Relaxed point defects in La3NbO7 (Pnma)

Each is one defect in a periodic cell, named by the atoms that it adds and removes. Nearby atoms may have rearranged, and its site needn't be the most stable one. Unless it was free, the lattice is the bulk crystal's, which may come from another functional.

Ca in place of one La atom (CaLa23Nb8O56, charge +1), loosely relaxed in r2SCAN:
88
Lattice="-7.7628 0 7.6815 -7.7628 0 -7.6815 0 -11.1718 0" pbc="T T T"
O -8.048 -4.148 -7.242
O -8.019 -1.411 -7.25
La -7.634 -8.348 -6.221
Nb -7.798 -2.817 -5.757
O -5.816 -9.825 -5.569
O -9.678 -2.795 -5.196
O -7.465 -1.337 -4.456
O -7.492 -4.248 -4.417
La -9.664 -0.262 -4.295
La -9.709 -5.317 -4.154
O -11.283 -9.532 -3.643
La -5.847 -10.933 -3.506
La -5.854 -5.796 -3.497
O -3.617 -7.015 -3.389
O -3.618 -9.805 -3.332
O -8.104 -9.832 -3.112
O -8.128 -6.801 -2.961
O -5.847 -8.351 -2.46
O -11.38 -6.612 -2.44
La -3.919 -2.808 -2.214
O -9.719 -1.255 -2.16
Nb -11.552 -8.527 -2.09
O -9.697 -4.16 -2.124
La -11.694 -2.782 -2.128
Nb -7.726 -8.396 -1.859
Nb -3.848 -8.373 -1.932
O -5.798 -4.323 -1.773
O -13.64 -4.207 -1.784
La -7.81 -2.774 -1.804
O -5.79 -1.33 -1.755
O -13.629 -1.298 -1.739
O -1.945 -8.384 -1.429
O -9.756 -8.435 -1.245
O -11.955 -9.847 -0.738
O -4.14 -9.773 -0.51
O -4.15 -6.981 -0.524
La -9.662 -5.844 -0.468
La -9.661 -10.926 -0.361
La -1.891 -10.921 -0.445
O -7.47 -9.738 -0.361
La -1.958 -5.79 -0.353
O -7.497 -7.034 -0.279
Ca -13.676 -5.131 0.256
O -8.019 -4.15 0.296
O -8.015 -1.444 0.344
La -5.837 -5.315 0.396
La -13.566 -0.26 0.359
La -5.819 -0.288 0.35
O -11.392 -4.296 0.551
O -3.578 -4.203 0.603
O -11.332 -1.354 0.609
O -12.976 -7.301 0.687
O -3.519 -1.251 0.732
O -5.785 -2.764 1.332
O -13.582 -2.805 1.351
O -1.775 -9.832 1.624
La -3.848 -8.455 1.62
O -9.744 -6.904 1.672
O -9.663 -9.867 1.773
La -7.704 -8.35 1.795
O -1.917 -6.907 1.768
Nb -11.691 -2.866 1.828
Nb -7.802 -2.821 1.851
Nb -3.904 -2.773 1.9
O -13.465 -6.755 1.99
O -5.793 -9.863 2.081
O -5.617 -6.92 2.138
La -11.496 -8.44 2.211
O -9.676 -2.851 2.424
O -7.412 -4.358 3.009
O -7.452 -1.365 3.142
La -9.687 -5.329 3.414
O -11.896 -4.177 3.405
O -4.127 -4.165 3.416
O -11.905 -1.449 3.384
La -9.702 -0.348 3.443
O -4.138 -1.405 3.457
La -5.853 -10.957 4.153
O -8.012 -7.048 4.201
La -5.816 -5.816 4.227
O -8.047 -9.886 4.438
O -5.774 -8.326 5.213
O -9.675 -4.299 5.52
O -9.72 -1.371 5.55
Nb -7.736 -8.346 5.654
La -7.803 -2.798 6.009
O -7.595 -6.933 7.065
O -7.437 -9.719 7.176

Ca in place of one La atom (CaLa23Nb8O56, charge +3), loosely relaxed in r2SCAN:
88
Lattice="-7.7628 0 7.6815 -7.7628 0 -7.6815 0 -11.1718 0" pbc="T T T"
O -7.998 -4.197 -7.256
O -8.023 -1.405 -7.287
Nb -7.808 -2.805 -5.769
O -5.818 -9.804 -5.518
La -7.893 -8.513 -5.496
O -9.713 -2.782 -5.271
O -7.5 -1.333 -4.484
O -7.507 -4.203 -4.409
La -9.736 -5.343 -4.216
La -9.721 -0.345 -4.235
La -5.844 -10.969 -3.475
O -11.398 -9.705 -3.453
La -5.834 -5.752 -3.537
O -8.106 -9.784 -3.361
O -3.607 -9.776 -3.402
O -8.018 -7.019 -3.427
O -3.652 -7.006 -3.404
O -11.354 -6.752 -2.875
O -5.856 -8.399 -2.454
La -11.726 -2.831 -2.206
O -9.718 -4.279 -2.143
La -3.927 -2.765 -2.06
O -9.784 -1.334 -2.127
Nb -11.647 -8.496 -2.043
Nb -3.917 -8.403 -1.976
Nb -7.811 -8.372 -1.938
O -5.829 -4.345 -1.787
O -13.612 -4.203 -1.787
La -7.846 -2.83 -1.787
O -5.897 -1.372 -1.746
O -13.58 -1.248 -1.747
O -1.968 -8.454 -1.386
O -9.75 -8.371 -1.354
O -7.513 -9.785 -0.535
O -4.194 -9.808 -0.542
O -11.93 -9.741 -0.547
O -7.551 -6.989 -0.527
O -4.143 -7.012 -0.525
La -9.737 -10.956 -0.372
La -1.981 -10.956 -0.378
La -1.957 -5.813 -0.415
La -9.79 -5.773 -0.347
O -12.185 -6.938 -0.144
Ca -13.522 -4.903 0.316
O -8.072 -4.189 0.331
La -5.869 -0.354 0.329
O -13.448 -7.343 0.424
La -5.873 -5.335 0.358
O -8.076 -1.472 0.387
La -13.587 -0.185 0.36
O -11.352 -4.068 0.495
O -3.62 -1.441 0.463
O -3.593 -4.319 0.589
O -11.322 -1.129 0.911
O -5.827 -2.853 1.314
O -13.574 -2.735 1.368
La -7.728 -8.431 1.583
La -3.941 -8.431 1.597
O -1.968 -9.895 1.729
O -9.67 -9.826 1.707
O -1.908 -6.955 1.682
O -9.633 -6.894 1.786
O -13.558 -6.764 1.824
Nb -3.93 -2.841 1.831
Nb -11.695 -2.776 1.924
Nb -7.829 -2.85 1.879
O -5.827 -9.878 2.01
La -11.517 -8.45 2.078
O -5.819 -6.958 2.102
O -9.691 -2.862 2.491
O -7.47 -4.375 3.084
O -7.468 -1.372 3.147
O -4.181 -1.424 3.316
O -11.906 -4.194 3.375
O -4.155 -4.184 3.369
La -9.764 -0.348 3.384
La -9.71 -5.304 3.542
O -11.915 -1.479 3.545
La -5.844 -11.001 4.069
O -8.062 -9.666 4.182
La -5.833 -5.833 4.24
O -5.856 -8.318 5.26
O -8.041 -6.625 5.267
O -9.657 -1.266 5.522
Nb -7.831 -8.52 5.64
O -9.765 -4.193 5.601
La -7.806 -2.769 5.994
O -7.508 -9.562 7.231

Ca in place of one La atom (CaLa23Nb8O56, charge +2, atomic moments summing to 0.9 μB), loosely relaxed in r2SCAN:
88
Lattice="-7.7628 0 7.6815 -7.7628 0 -7.6815 0 -11.1718 0" pbc="T T T"
O -8.09 -4.098 -7.298
O -8.031 -1.396 -7.268
La -7.788 -8.417 -6.055
Nb -7.808 -2.797 -5.78
O -5.788 -9.75 -5.555
O -9.675 -2.807 -5.182
O -7.458 -4.295 -4.519
O -7.455 -1.327 -4.484
La -9.687 -0.294 -4.29
La -9.702 -5.302 -4.176
O -11.321 -9.583 -3.612
La -5.824 -10.941 -3.507
La -5.837 -5.789 -3.487
O -3.621 -7.042 -3.434
O -3.567 -9.814 -3.325
O -8.076 -9.797 -3.242
O -8.065 -6.847 -3.124
O -5.827 -8.358 -2.481
O -11.394 -6.632 -2.399
La -3.923 -2.836 -2.23
Nb -11.558 -8.544 -2.07
O -9.679 -4.175 -2.136
La -11.701 -2.786 -2.123
O -9.707 -1.253 -2.15
Nb -7.728 -8.399 -1.929
Nb -3.849 -8.362 -1.92
O -5.818 -4.341 -1.794
O -13.671 -4.18 -1.826
La -7.814 -2.773 -1.773
O -5.79 -1.346 -1.762
O -13.604 -1.259 -1.718
O -1.944 -8.331 -1.363
O -9.719 -8.44 -1.31
O -11.914 -9.754 -0.606
O -4.164 -6.959 -0.554
La -1.906 -10.926 -0.453
O -4.156 -9.773 -0.527
La -9.682 -5.838 -0.467
La -9.645 -10.939 -0.354
O -7.451 -9.756 -0.44
O -7.494 -7.024 -0.363
La -1.923 -5.798 -0.359
Ca -13.749 -5.017 0.222
O -8.022 -4.155 0.286
La -5.811 -0.305 0.339
La -5.831 -5.316 0.388
O -8.013 -1.447 0.382
La -13.581 -0.242 0.374
O -11.426 -4.278 0.497
O -12.717 -7.081 0.604
O -3.573 -4.209 0.599
O -11.325 -1.339 0.612
O -3.52 -1.248 0.755
O -13.587 -2.783 1.328
O -5.789 -2.776 1.332
O -1.854 -9.835 1.647
La -3.887 -8.46 1.626
O -9.738 -6.932 1.65
La -7.675 -8.343 1.697
O -9.576 -9.89 1.793
O -1.986 -6.935 1.78
O -13.281 -6.748 1.792
Nb -11.693 -2.86 1.808
Nb -7.801 -2.85 1.865
Nb -3.91 -2.789 1.903
O -5.827 -9.869 2.066
O -5.643 -6.94 2.122
La -11.421 -8.54 2.237
O -9.684 -2.878 2.409
O -7.418 -4.412 2.981
O -7.474 -1.443 3.228
La -9.688 -5.359 3.424
O -11.911 -4.203 3.367
O -4.127 -4.178 3.413
O -11.909 -1.464 3.374
O -4.145 -1.428 3.473
La -9.69 -0.382 3.461
La -5.865 -10.971 4.137
La -5.824 -5.841 4.228
O -8.03 -7.029 4.347
O -8.056 -9.942 4.61
O -5.783 -8.375 5.255
O -9.691 -4.31 5.511
O -9.765 -1.386 5.56
Nb -7.726 -8.371 5.75
La -7.821 -2.76 5.962
O -7.502 -6.98 7.243
O -7.484 -9.715 7.317

Ca in place of one La atom (CaLa47Nb16O112, charge -1), relaxed in r2SCAN:
176
Lattice="0 0 15.3629 -15.5256 0 0 -7.7628 -11.1718 7.6815" pbc="T T T"
La -13.593 -0.253 0.383
La -5.834 -0.269 0.381
Nb -15.568 -2.786 1.946
Nb -11.686 -2.788 1.923
Nb -7.807 -2.788 1.919
Nb -3.928 -2.789 1.936
O -17.438 -2.785 2.505
O -9.677 -2.786 2.492
O -7.443 -4.276 3.144
O -7.437 -1.291 3.13
O -15.204 -4.267 3.179
O -15.202 -1.301 3.173
O -11.907 -4.142 3.472
O -4.149 -4.145 3.475
O -11.909 -1.424 3.46
O -4.154 -1.434 3.474
La -9.711 -0.252 3.477
La -1.951 -0.261 3.486
La -13.574 -5.843 4.229
La -5.819 -5.831 4.251
O -17.494 -4.258 5.586
O -9.718 -4.261 5.6
La -11.698 -2.784 5.555
La -3.963 -2.811 5.593
O -9.725 -1.327 5.577
O -1.966 -1.324 5.587
Nb -19.371 -8.374 5.792
Nb -15.487 -8.373 5.758
Nb -11.604 -8.376 5.784
O -13.611 -4.254 5.965
O -5.859 -4.246 5.959
La -15.588 -2.789 6.001
O -13.614 -1.318 5.953
O -5.862 -1.318 5.977
La -7.797 -2.823 6.075
O -17.49 -8.38 6.34
O -9.731 -8.381 6.335
O -19.725 -9.875 7.008
O -11.964 -9.856 7.019
O -19.73 -6.927 7.027
O -11.961 -6.892 7.016
O -15.254 -9.735 7.299
O -7.487 -9.742 7.288
O -15.263 -7.012 7.299
O -7.504 -7.024 7.259
La -9.679 -5.85 7.332
La -17.485 -5.845 7.321
Ca -5.816 -5.408 7.958
La -13.597 -5.318 8.068
O -15.798 -4.151 8.077
O -15.791 -1.428 8.079
O -8.046 -1.431 8.1
La -13.596 -0.254 8.058
La -5.835 -0.271 8.088
O -8.014 -4.18 8.177
O -3.599 -4.268 8.331
O -11.334 -1.308 8.349
O -11.325 -4.272 8.365
O -3.562 -1.322 8.357
O -13.561 -2.791 9.034
O -5.814 -2.738 9.078
La -7.672 -8.328 9.348
O -17.441 -9.836 9.412
O -9.668 -9.838 9.429
La -15.466 -8.377 9.377
O -17.431 -6.9 9.423
O -9.677 -6.906 9.428
Nb -15.572 -2.791 9.619
Nb -11.681 -2.785 9.593
Nb -7.789 -2.819 9.642
Nb -3.942 -2.83 9.568
O -21.319 -9.824 9.795
O -13.553 -9.845 9.802
La -11.576 -8.379 9.847
La -19.368 -8.336 9.811
O -13.554 -6.913 9.801
O -5.802 -6.867 9.77
O -17.443 -2.802 10.166
O -9.692 -2.777 10.172
O -15.2 -4.277 10.847
O -15.211 -1.313 10.854
O -7.461 -1.276 10.859
O -7.496 -4.166 11.036
O -11.922 -4.151 11.135
O -4.13 -4.142 11.14
O -11.924 -1.427 11.13
O -4.144 -1.424 11.14
La -9.708 -0.263 11.148
La -17.467 -5.316 11.164
La -9.722 -5.309 11.16
La -1.964 -0.27 11.157
La -5.82 -5.821 11.838
La -21.337 -10.89 11.901
La -13.579 -10.918 11.906
O -19.143 -9.724 11.909
O -11.378 -9.74 11.929
O -19.141 -7.006 11.916
O -11.379 -7.017 11.926
La -13.576 -5.848 11.904
O -15.844 -9.857 12.207
O -8.083 -9.862 12.232
O -15.842 -6.893 12.213
O -8.09 -6.888 12.213
O -13.611 -8.379 12.884
O -5.849 -8.364 12.876
La -11.71 -2.783 13.214
La -3.941 -2.784 13.203
O -17.487 -4.256 13.268
O -9.766 -4.26 13.269
O -9.738 -1.33 13.253
O -1.966 -1.32 13.271
Nb -15.483 -8.378 13.444
Nb -7.717 -8.366 13.444
Nb -19.366 -8.369 13.451
Nb -11.604 -8.378 13.47
O -13.618 -4.256 13.643
O -5.827 -4.264 13.639
La -7.814 -2.809 13.617
O -13.619 -1.322 13.644
O -5.849 -1.328 13.641
La -15.589 -2.783 13.689
O -17.491 -8.374 14.013
O -9.732 -8.371 14.023
O -19.73 -9.863 14.669
O -11.967 -9.857 14.701
O -19.717 -6.904 14.707
O -11.968 -6.894 14.698
La -17.454 -10.912 14.996
La -9.696 -10.906 15.002
O -15.259 -9.733 14.984
O -7.496 -9.728 14.989
O -15.259 -7.014 14.983
O -7.5 -7.017 14.992
La -17.462 -5.846 15.006
La -9.695 -5.844 15.003
La -13.595 -5.317 15.748
La -5.828 -5.322 15.738
O -8.028 -4.147 15.738
O -8.029 -1.437 15.739
O -15.794 -4.149 15.771
O -15.791 -1.429 15.769
O -11.325 -1.312 16.048
O -11.329 -4.277 16.063
O -3.555 -4.277 16.073
O -3.558 -1.301 16.072
O -13.559 -2.789 16.728
O -5.793 -2.792 16.719
O -17.44 -9.835 17.094
O -9.682 -9.839 17.105
La -15.468 -8.374 17.069
La -7.704 -8.369 17.083
O -17.433 -6.905 17.11
O -9.68 -6.901 17.108
O -21.32 -9.839 17.479
O -13.555 -9.828 17.482
La -19.35 -8.369 17.539
La -11.584 -8.37 17.529
O -13.559 -6.901 17.486
O -5.79 -6.904 17.489
La -17.481 -5.312 18.844
La -9.705 -5.312 18.848
La -21.346 -10.898 19.585
La -13.581 -10.921 19.577
O -19.142 -9.739 19.595
O -11.382 -9.731 19.606
O -19.134 -7.009 19.616
O -11.376 -7.011 19.607
O -8.088 -9.866 19.883
O -15.848 -9.849 19.887
O -15.844 -6.89 19.888
O -8.083 -6.91 19.851
O -5.847 -8.384 20.549
O -13.611 -8.371 20.567
Nb -7.718 -8.369 21.115
La -17.453 -10.914 22.674
La -9.689 -10.896 22.689
